Relaxed structures from a DFT study of As on Ge's site at the 90° Shockley partial in Ge (Fd-3m)

They can include metastable forms and reference structures, such as a clean host or a free molecule. Learned potentials proposed many of the starting structures, and made any amorphous part.

The defect in the dipole's cell (AsGe575, net moment 1 μB), relaxed in r2SCAN:
576
Lattice="19.6782 -19.7375 0.0104 21.9969 19.7375 -0.0297 0 0 16.0607" pbc="T T T"
Ge 20.506 -16.855 0.012
Ge 22.787 -16.016 0.012
Ge 15.735 -13.567 0.01
Ge 22.697 -13.558 0.009
Ge 18.054 -12.738 0.012
Ge 24.975 -12.69 0.007
Ge 11.007 -10.302 0.015
Ge 18.021 -10.272 0.009
Ge 24.949 -10.247 0.004
Ge 20.343 -9.452 0.008
Ge 20.372 -6.991 0.011
Ge 27.271 -6.987 -0.002
Ge 15.731 -6.161 0.003
Ge 22.695 -6.166 0.008
Ge 29.575 -6.178 0.009
Ge 8.613 -6.145 0.008
Ge 15.833 -3.691 0.005
Ge 22.793 -3.708 0.012
Ge 29.616 -3.725 0.028
Ge 3.831 -2.877 0.018
Ge 18.205 -2.881 0.006
Ge 25.117 -2.876 0.011
Ge 18.516 -0.428 0.015
Ge 25.413 -0.431 -0.007
Ge 1.131 0.415 0.026
Ge 20.848 0.416 0
Ge 35.525 2.816 -0.004
Ge 7.673 2.919 -0.005
Ge 21.148 2.868 0.007
Ge 14.356 3.019 0.018
Ge 30.61 3.568 0.031
Ge 23.495 3.701 0.007
Ge 37.827 3.705 -0.01
Ge 16.66 3.762 0.006
Ge 30.646 6.076 0.01
Ge 16.721 6.198 0.007
Ge 23.609 6.163 0.003
Ge 32.995 6.928 -0.015
Ge 19.027 7.005 0.001
Ge 25.951 6.973 0.006
Ge 25.983 9.442 -0.001
Ge 12.16 9.459 -0.015
Ge 19.049 9.452 0
Ge 14.462 10.249 0.02
Ge 21.352 10.28 -0.007
Ge 28.317 10.257 0.008
Ge 21.317 12.738 -0.013
Ge 28.291 12.736 -0.006
Ge 16.724 13.505 -0.021
Ge 23.621 13.563 -0.013
Ge 23.526 16.024 -0.017
Ge 18.9 16.833 -0.021
Ge 31.931 -2.99 0.135
Ge 3.497 -0.413 0.079
Ge 7.949 0.45 0.071
Ge 14.439 12.68 0.051
Ge 13.922 0.641 0.278
Ge 32.471 -0.646 0.652
Ge 11.603 0.65 1.308
Ge 34.785 -0.629 1.706
Ge 11.041 3.002 1.843
Ge 12.198 -6.084 1.943
Ge 12.234 -3.578 1.876
Ge 8.716 7.071 1.937
Ge 17.048 -16.854 2.016
Ge 19.342 -16.014 2.021
Ge 19.236 -13.557 2.016
Ge 26.125 -13.524 1.999
Ge 14.504 -12.798 2.015
Ge 21.538 -12.731 2.014
Ge 14.501 -10.301 2.009
Ge 21.503 -10.274 2.012
Ge 28.378 -10.245 1.982
Ge 16.84 -9.466 2.019
Ge 30.69 -9.487 1.997
Ge 9.839 -9.44 2.023
Ge 23.806 -9.438 2.014
Ge 30.683 -7.066 2.002
Ge 16.873 -6.986 2.023
Ge 23.833 -6.987 2.014
Ge 9.845 -6.929 2.011
Ge 19.218 -6.173 2.021
Ge 26.143 -6.168 2.006
Ge 5.036 -3.689 2.032
Ge 19.321 -3.706 2.027
Ge 26.232 -3.715 2.011
Ge 35.225 -3.016 1.997
Ge 21.667 -2.876 2.019
Ge 28.54 -2.903 2.044
Ge 7.357 -2.827 2.043
Ge 14.678 -2.818 1.99
Ge 21.922 -0.42 2.024
Ge 28.774 -0.441 1.967
Ge 17.488 0.42 2.046
Ge 24.273 0.417 1.991
Ge 39.373 0.419 1.976
Ge 4.265 2.887 2.013
Ge 17.717 2.877 2.019
Ge 24.643 2.864 2.009
Ge 34.171 3.527 1.992
Ge 27.039 3.65 2.005
Ge 20.038 3.703 2.017
Ge 6.509 3.771 1.98
Ge 13.271 3.898 2
Ge 34.159 6.049 1.989
Ge 27.124 6.131 2.006
Ge 20.146 6.161 2.009
Ge 13.299 6.303 2.011
Ge 29.489 6.916 2.035
Ge 15.61 7.03 2.015
Ge 22.465 6.994 2.009
Ge 29.508 9.422 2.012
Ge 15.614 9.457 2.023
Ge 22.5 9.455 2.004
Ge 17.906 10.278 2.007
Ge 24.822 10.279 2.003
Ge 17.869 12.722 2.001
Ge 24.797 12.746 1.999
Ge 20.156 13.553 1.997
Ge 27.117 13.579 2.001
Ge 20.056 16.004 1.985
Ge 22.334 16.846 1.988
Ge 22.021 19.309 1.996
Ge 32.975 -6.284 2.092
Ge 32.962 -3.862 2.145
Ge 15.174 -0.386 2.088
Ge 4.671 0.435 2.086
Ge 31.708 2.756 2.103
Ge 7.085 -0.355 2.196
Ge 31.079 0.351 2.381
Ge 11.74 -0.357 3.611
Ge 35.771 0.352 3.804
Ge 11.131 -2.765 3.911
Ge 38.183 -0.439 3.923
Ge 9.886 3.856 3.863
Ge 9.872 6.28 3.922
Ge 20.514 -16.851 4.028
Ge 22.792 -16.009 4.03
Ge 15.728 -13.585 4.017
Ge 22.691 -13.559 4.023
Ge 18.049 -12.751 4.021
Ge 24.978 -12.727 4.017
Ge 11.006 -10.306 4.026
Ge 18.022 -10.284 4.021
Ge 24.94 -10.283 4.016
Ge 20.344 -9.461 4.02
Ge 27.232 -9.465 3.999
Ge 13.335 -9.431 4.008
Ge 20.376 -6.999 4.021
Ge 27.234 -7.038 4.011
Ge 13.35 -6.926 3.986
Ge 29.544 -6.305 4.009
Ge 22.696 -6.167 4.02
Ge 8.683 -6.057 4.03
Ge 15.712 -6.133 4.029
Ge 29.57 -3.9 4.02
Ge 36.338 -3.772 4.031
Ge 15.785 -3.651 4.039
Ge 22.798 -3.71 4.02
Ge 8.671 -3.535 4.023
Ge 3.803 -2.888 4.028
Ge 18.178 -2.866 4.037
Ge 25.12 -2.883 4.015
Ge 3.477 -0.424 4.034
Ge 25.341 -0.426 4.004
Ge 1.151 0.424 4.006
Ge 27.657 0.381 3.961
Ge 28.159 2.811 4.043
Ge 35.489 2.821 3.971
Ge 14.292 2.907 3.984
Ge 21.157 2.871 4.025
Ge 7.621 3.018 4.015
Ge 16.606 3.706 4.022
Ge 23.505 3.704 4.016
Ge 37.811 3.684 3.983
Ge 16.7 6.159 4.02
Ge 23.618 6.17 4.014
Ge 32.998 6.921 4.008
Ge 19.009 6.98 4.015
Ge 25.963 6.984 4.009
Ge 12.159 7.075 4.013
Ge 19.039 9.432 4.01
Ge 12.153 9.494 4.017
Ge 26.001 9.462 4.008
Ge 14.468 10.242 4.036
Ge 21.342 10.268 4.012
Ge 28.341 10.294 4.011
Ge 21.309 12.725 4.005
Ge 28.339 12.791 4.003
Ge 16.722 13.523 4.017
Ge 23.611 13.551 4.004
Ge 23.507 16.009 3.995
Ge 18.906 16.846 3.99
Ge 18.48 -0.412 4.104
Ge 14.034 0.445 4.068
Ge 20.843 0.418 4.061
Ge 30.607 3.57 4.14
Ge 30.644 6.076 4.076
Ge 14.453 12.663 4.065
Ge 31.802 -3.007 4.161
Ge 8.05 0.629 4.3
Ge 31.236 -0.654 4.683
Ge 10.359 0.641 5.344
Ge 28.927 -0.643 5.761
Ge 34.907 -0.451 5.926
Ge 39.353 0.409 5.933
Ge 10.92 2.984 5.872
Ge 17.02 -16.865 6.026
Ge 19.322 -16.029 6.033
Ge 19.225 -13.568 6.033
Ge 26.123 -13.509 6.039
Ge 14.554 -12.743 6.025
Ge 21.529 -12.742 6.032
Ge 14.528 -10.264 6.013
Ge 21.493 -10.285 6.031
Ge 28.386 -10.257 6.001
Ge 23.797 -9.457 6.024
Ge 30.686 -9.461 6.035
Ge 9.838 -9.445 6.035
Ge 16.861 -9.448 6.026
Ge 16.891 -6.978 6.024
Ge 23.817 -7.009 6.027
Ge 30.682 -7.041 6.039
Ge 9.844 -6.94 6.034
Ge 19.233 -6.168 6.028
Ge 26.123 -6.203 6.019
Ge 12.192 -6.093 6.01
Ge 26.185 -3.766 6.024
Ge 5.018 -3.711 6.026
Ge 19.342 -3.706 6.029
Ge 12.22 -3.59 5.987
Ge 28.489 -3.022 6.004
Ge 21.689 -2.874 6.03
Ge 35.174 -2.921 6.014
Ge 7.319 -2.823 6.019
Ge 21.981 -0.421 6.047
Ge 24.317 0.423 6.034
Ge 4.27 2.9 6.027
Ge 17.702 2.871 6.035
Ge 24.633 2.875 6.03
Ge 13.23 3.745 6
Ge 20.033 3.698 6.029
Ge 27.006 3.685 6.029
Ge 34.316 3.663 6.017
Ge 6.52 3.793 6.043
Ge 34.232 6.139 6.01
Ge 13.265 6.191 6.006
Ge 20.142 6.159 6.025
Ge 27.11 6.155 6.025
Ge 8.732 7.048 5.957
Ge 15.575 6.983 6.026
Ge 22.466 6.984 6.023
Ge 29.464 6.963 6.048
Ge 15.598 9.42 6.037
Ge 22.5 9.446 6.019
Ge 29.498 9.451 6.027
Ge 17.897 10.245 6.017
Ge 24.822 10.264 6.018
Ge 17.873 12.687 6.009
Ge 24.791 12.732 6.011
Ge 20.151 13.554 6.009
Ge 27.109 13.56 6.01
Ge 20.064 16.012 6.001
Ge 22.344 16.851 6.003
Ge 22.041 19.318 5.977
Ge 32.982 -6.271 6.075
Ge 32.958 -3.849 6.119
Ge 14.631 -2.816 6.072
Ge 6.803 -0.385 6.128
Ge 4.501 0.432 6.066
Ge 17.31 0.428 6.111
Ge 31.993 2.797 6.124
Ge 14.886 -0.347 6.212
Ge 32.626 0.382 6.38
Ge 10.227 -0.389 7.622
Ge 10.851 -2.802 7.917
Ge 27.953 0.343 7.87
Ge 36.043 0.378 7.91
Ge 9.888 3.843 7.913
Ge 20.505 -16.855 8.043
Ge 22.786 -16.017 8.043
Ge 15.737 -13.565 8.039
Ge 22.696 -13.559 8.04
Ge 18.055 -12.736 8.042
Ge 24.974 -12.692 8.038
Ge 11.01 -10.297 8.044
Ge 18.023 -10.269 8.04
Ge 24.948 -10.25 8.035
Ge 13.346 -9.455 8.023
Ge 20.346 -9.449 8.039
Ge 27.25 -9.432 8.009
Ge 13.378 -6.966 8.001
Ge 20.377 -6.987 8.041
Ge 27.271 -6.992 8.026
Ge 15.733 -6.159 8.034
Ge 22.702 -6.162 8.037
Ge 29.579 -6.195 8.044
Ge 8.613 -6.145 8.039
Ge 29.618 -3.751 8.046
Ge 36.333 -3.799 7.993
Ge 8.528 -3.668 8.028
Ge 15.834 -3.69 8.036
Ge 22.808 -3.7 8.041
Ge 3.831 -2.877 8.049
Ge 18.208 -2.879 8.038
Ge 25.142 -2.875 8.031
Ge 18.526 -0.427 8.05
Ge 25.526 -0.431 7.976
Ge 38.346 -0.436 7.976
Ge 20.865 0.416 8.038
Ge 28.212 2.811 7.992
Ge 35.529 2.817 8.024
Ge 7.672 2.918 8.026
Ge 21.153 2.869 8.04
Ge 14.354 3.019 8.049
Ge 23.501 3.7 8.04
Ge 37.83 3.706 8.02
Ge 16.657 3.764 8.038
Ge 30.652 6.09 8.036
Ge 16.719 6.2 8.038
Ge 23.61 6.161 8.035
Ge 9.864 6.265 7.967
Ge 33.001 6.935 8.015
Ge 12.163 7.039 8.01
Ge 19.024 7.007 8.032
Ge 25.954 6.966 8.04
Ge 25.984 9.438 8.032
Ge 12.159 9.46 8.016
Ge 19.047 9.454 8.03
Ge 14.464 10.242 8.043
Ge 21.351 10.282 8.024
Ge 28.317 10.257 8.039
Ge 21.316 12.739 8.019
Ge 28.291 12.737 8.025
Ge 16.725 13.504 8.006
Ge 23.621 13.565 8.018
Ge 23.525 16.025 8.014
Ge 18.903 16.833 8.004
Ge 3.496 -0.413 8.11
Ge 1.13 0.415 8.058
Ge 7.949 0.45 8.102
Ge 30.624 3.589 8.056
Ge 14.442 12.669 8.066
Ge 31.93 -2.995 8.16
Ge 13.915 0.642 8.31
Ge 32.5 -0.648 8.644
Ge 11.599 0.651 9.34
Ge 34.792 -0.638 9.734
Ge 12.233 -3.578 9.906
Ge 11.039 3.003 9.874
Ge 17.047 -16.855 10.047
Ge 19.236 -13.557 10.047
Ge 26.125 -13.524 10.03
Ge 14.509 -12.793 10.046
Ge 21.539 -12.73 10.045
Ge 14.505 -10.297 10.04
Ge 21.506 -10.272 10.043
Ge 28.377 -10.245 10.015
Ge 16.843 -9.462 10.05
Ge 30.69 -9.49 10.034
Ge 23.809 -9.436 10.044
Ge 30.686 -7.071 10.039
Ge 23.838 -6.984 10.044
Ge 9.845 -6.928 10.042
Ge 26.15 -6.165 10.035
Ge 12.198 -6.084 9.974
Ge 26.247 -3.711 10.039
Ge 35.238 -3.023 10.021
Ge 21.681 -2.873 10.046
Ge 14.677 -2.817 10.02
Ge 28.84 -0.452 10.005
Ge 21.984 -0.42 10.041
Ge 24.368 0.406 9.999
Ge 39.37 0.419 10.009
Ge 4.264 2.887 10.044
Ge 17.716 2.879 10.049
Ge 24.662 2.86 10.035
Ge 34.182 3.536 10.021
Ge 27.06 3.63 10.034
Ge 20.038 3.705 10.046
Ge 6.508 3.77 10.011
Ge 13.269 3.899 10.03
Ge 27.134 6.117 10.037
Ge 34.165 6.056 10.018
Ge 20.145 6.162 10.039
Ge 13.297 6.304 10.042
Ge 15.608 7.033 10.045
Ge 22.465 6.993 10.039
Ge 8.716 7.071 9.97
Ge 29.509 9.423 10.043
Ge 22.5 9.455 10.035
Ge 17.905 10.279 10.037
Ge 24.822 10.278 10.034
Ge 17.867 12.723 10.031
Ge 24.796 12.746 10.029
Ge 20.154 13.555 10.027
Ge 27.117 13.579 10.032
Ge 20.054 16.005 10.015
Ge 22.332 16.847 10.019
Ge 22.018 19.309 10.028
Ge 19.341 -16.014 10.052
Ge 9.84 -9.439 10.054
Ge 16.878 -6.982 10.054
Ge 32.984 -6.31 10.108
Ge 19.224 -6.169 10.051
Ge 32.989 -3.898 10.142
Ge 5.035 -3.689 10.063
Ge 19.33 -3.701 10.056
Ge 28.563 -2.909 10.063
Ge 7.356 -2.827 10.073
Ge 15.173 -0.385 10.117
Ge 4.67 0.435 10.117
Ge 17.487 0.423 10.074
Ge 31.725 2.774 10.123
Ge 29.494 6.917 10.065
Ge 15.613 9.459 10.053
Ge 7.084 -0.355 10.227
Ge 31.147 0.363 10.372
Ge 11.738 -0.357 11.641
Ge 35.759 0.348 11.839
Ge 11.13 -2.766 11.941
Ge 9.885 3.857 11.894
Ge 15.728 -13.586 12.048
Ge 24.98 -12.723 12.048
Ge 24.943 -10.278 12.047
Ge 27.235 -9.456 12.031
Ge 13.336 -9.431 12.038
Ge 27.24 -7.026 12.044
Ge 13.351 -6.925 12.016
Ge 29.549 -6.289 12.047
Ge 29.603 -3.876 12.044
Ge 25.127 -2.886 12.041
Ge 38.175 -0.439 11.958
Ge 1.149 0.425 12.038
Ge 27.712 0.361 12.008
Ge 35.487 2.82 12.004
Ge 14.291 2.908 12.014
Ge 21.162 2.87 12.05
Ge 7.62 3.018 12.045
Ge 23.512 3.698 12.04
Ge 37.81 3.682 12.016
Ge 23.621 6.165 12.041
Ge 9.872 6.28 11.953
Ge 33.001 6.921 12.038
Ge 19.008 6.982 12.045
Ge 25.967 6.977 12.037
Ge 12.159 7.074 12.046
Ge 19.037 9.434 12.04
Ge 26.002 9.457 12.035
Ge 21.34 10.269 12.042
Ge 28.342 10.291 12.042
Ge 21.307 12.726 12.036
Ge 28.339 12.789 12.034
Ge 16.722 13.521 12.049
Ge 23.609 13.552 12.034
Ge 23.504 16.01 12.026
Ge 18.905 16.847 12.021
Ge 20.515 -16.85 12.059
Ge 22.793 -16.008 12.061
Ge 22.693 -13.556 12.054
Ge 18.049 -12.751 12.052
Ge 11.008 -10.306 12.056
Ge 18.023 -10.284 12.052
Ge 20.346 -9.46 12.051
Ge 20.38 -6.998 12.052
Ge 22.701 -6.165 12.05
Ge 8.683 -6.058 12.06
Ge 15.714 -6.131 12.058
Ge 36.339 -3.775 12.063
Ge 22.802 -3.709 12.05
Ge 15.787 -3.649 12.067
Ge 8.67 -3.535 12.053
Ge 3.801 -2.888 12.059
Ge 18.182 -2.864 12.063
Ge 3.476 -0.423 12.065
Ge 18.494 -0.411 12.121
Ge 25.378 -0.436 12.056
Ge 14.032 0.446 12.096
Ge 20.866 0.416 12.071
Ge 28.18 2.806 12.09
Ge 16.604 3.709 12.051
Ge 30.648 6.076 12.107
Ge 16.698 6.163 12.051
Ge 12.154 9.492 12.052
Ge 14.469 10.241 12.069
Ge 14.454 12.661 12.097
Ge 31.864 -3.045 12.16
Ge 30.621 3.569 12.169
Ge 8.05 0.629 12.331
Ge 31.346 -0.694 12.613
Ge 10.359 0.641 13.375
As 29.035 -0.578 13.86
Ge 10.921 2.983 13.902
Ge 14.526 -10.267 14.043
Ge 28.386 -10.255 14.032
Ge 12.192 -6.093 14.04
Ge 12.22 -3.589 14.016
Ge 28.519 -2.981 14.026
Ge 35.179 -2.922 14.049
Ge 7.318 -2.823 14.049
Ge 34.892 -0.455 13.964
Ge 39.35 0.409 13.966
Ge 13.231 3.743 14.03
Ge 34.229 6.134 14.041
Ge 13.267 6.189 14.037
Ge 8.732 7.05 13.988
Ge 22.467 6.982 14.05
Ge 22.5 9.445 14.046
Ge 17.897 10.245 14.049
Ge 24.822 10.264 14.045
Ge 17.872 12.688 14.042
Ge 24.79 12.731 14.038
Ge 20.15 13.555 14.04
Ge 27.109 13.559 14.04
Ge 20.061 16.013 14.034
Ge 22.341 16.851 14.035
Ge 22.039 19.318 14.008
Ge 17.019 -16.864 14.059
Ge 19.322 -16.027 14.064
Ge 19.227 -13.566 14.064
Ge 26.123 -13.508 14.07
Ge 14.552 -12.746 14.056
Ge 21.532 -12.738 14.063
Ge 21.498 -10.279 14.062
Ge 30.685 -9.458 14.067
Ge 9.838 -9.447 14.066
Ge 16.86 -9.449 14.056
Ge 23.804 -9.445 14.054
Ge 16.89 -6.979 14.054
Ge 23.828 -6.993 14.06
Ge 30.683 -7.037 14.074
Ge 9.844 -6.94 14.064
Ge 32.985 -6.275 14.113
Ge 19.232 -6.169 14.057
Ge 26.139 -6.176 14.053
Ge 5.017 -3.712 14.056
Ge 19.34 -3.707 14.058
Ge 26.196 -3.727 14.06
Ge 21.686 -2.874 14.058
Ge 14.632 -2.816 14.1
Ge 21.972 -0.421 14.07
Ge 4.502 0.433 14.096
Ge 17.316 0.427 14.131
Ge 24.302 0.423 14.063
Ge 4.271 2.9 14.058
Ge 17.703 2.871 14.062
Ge 24.631 2.874 14.059
Ge 20.035 3.696 14.054
Ge 27.004 3.685 14.063
Ge 34.31 3.657 14.05
Ge 6.52 3.794 14.074
Ge 20.143 6.158 14.053
Ge 27.11 6.154 14.056
Ge 15.575 6.987 14.06
Ge 29.466 6.957 14.08
Ge 15.597 9.426 14.073
Ge 29.499 9.447 14.058
Ge 32.968 -3.857 14.158
Ge 6.804 -0.385 14.158
Ge 14.89 -0.347 14.236
Ge 31.986 2.785 14.158
Ge 32.601 0.368 14.426
Ge 10.228 -0.39 15.653
Ge 10.852 -2.803 15.947
Ge 27.791 0.351 15.948
Ge 36.038 0.379 15.94
Ge 9.889 3.843 15.943
Ge 27.25 -9.428 16.039
Ge 13.377 -6.969 16.031
Ge 36.328 -3.797 16.034
Ge 38.342 -0.438 16.009
Ge 28.185 2.808 16.036
Ge 9.865 6.265 15.997
Ge 12.164 7.038 16.04
Ge 13.344 -9.458 16.053
Ge 8.529 -3.668 16.058
